Relaxed structures: SnO on BiTeI

In the stack, the two sheets are strained by up to about 3% to share a cell.

The stack (Bi13I13O30Sn30Te13), relaxed in r2SCAN+rVV10:
99
Lattice="11.4005 0 0 -3.9388 18.6646 0 0 0 24.0962" pbc="T T F"
Te 8.945 0.477 6.995
Te 1.625 1.916 6.997
Te 5.706 3.349 6.993
Te 9.789 4.784 6.994
Te 2.469 6.223 6.994
Te 6.552 7.656 6.992
Te -0.764 9.095 6.994
Te 3.318 10.532 6.994
Te 7.4 11.966 6.995
Te 0.083 13.405 6.996
Te 4.164 14.838 6.996
Te -3.155 16.275 6.997
Te 0.925 17.71 6.996
Bi 4.085 1.433 8.713
Bi 8.167 2.872 8.709
Bi 0.848 4.304 8.707
Bi 4.929 5.741 8.71
Bi 9.011 7.179 8.704
Bi 1.689 8.61 8.709
Bi 5.773 10.049 8.707
Bi -1.547 11.482 8.708
Bi 2.534 12.918 8.713
Bi 6.616 14.356 8.71
Bi -0.702 15.788 8.714
Bi 3.381 17.227 8.713
Bi -3.937 18.662 8.711
I 6.529 0.947 10.806
I 10.605 2.393 10.794
I 3.291 3.825 10.806
I 7.371 5.253 10.785
I 0.057 6.707 10.79
I 4.144 8.124 10.796
I 8.231 9.57 10.78
I 0.911 11.009 10.802
I 4.996 12.43 10.797
I -2.324 13.881 10.799
I 1.753 15.307 10.814
I 5.832 16.743 10.802
I -1.49 18.186 10.811
Sn 0.305 2.034 14.737
Sn 4.099 2.034 14.729
Sn 7.902 2.039 14.731
Sn 0.273 5.763 14.74
Sn 4.072 5.771 14.73
Sn 7.876 5.774 14.743
Sn 0.241 9.499 14.732
Sn 4.043 9.508 14.735
Sn 7.839 9.502 14.746
Sn 0.214 13.236 14.728
Sn 4.009 13.24 14.735
Sn 7.81 13.233 14.734
Sn 0.188 16.968 14.729
Sn 3.984 16.969 14.729
Sn 7.79 16.968 14.73
O 0.31 0.169 15.933
O 4.11 0.17 15.93
O 7.909 0.172 15.927
O 2.199 2.037 15.898
O 5.997 2.037 15.892
O 9.797 2.037 15.895
O 0.282 3.901 15.938
O 4.082 3.904 15.927
O 7.882 3.905 15.933
O 2.171 5.769 15.896
O 5.968 5.77 15.895
O 9.771 5.77 15.902
O 0.254 7.635 15.933
O 4.054 7.638 15.928
O 7.854 7.637 15.943
O -1.659 9.502 15.898
O 2.139 9.503 15.894
O 5.937 9.504 15.902
O 0.226 11.368 15.927
O 4.025 11.372 15.934
O 7.826 11.37 15.937
O -1.689 13.235 15.892
O 2.11 13.236 15.896
O 5.91 13.236 15.897
O 0.198 15.102 15.929
O 3.997 15.104 15.933
O 7.799 15.102 15.929
O -1.715 16.969 15.894
O 2.084 16.969 15.895
O 5.885 16.968 15.89
Sn 2.213 0.172 17.092
Sn 6.012 0.173 17.09
Sn 9.811 0.172 17.09
Sn 2.187 3.905 17.093
Sn 5.982 3.905 17.09
Sn 9.784 3.904 17.095
Sn 2.157 7.639 17.091
Sn 5.952 7.638 17.095
Sn 9.759 7.639 17.097
Sn -1.67 11.373 17.092
Sn 2.126 11.372 17.091
Sn 5.926 11.374 17.095
Sn -1.699 15.105 17.089
Sn 2.099 15.106 17.092
Sn 5.9 15.106 17.091
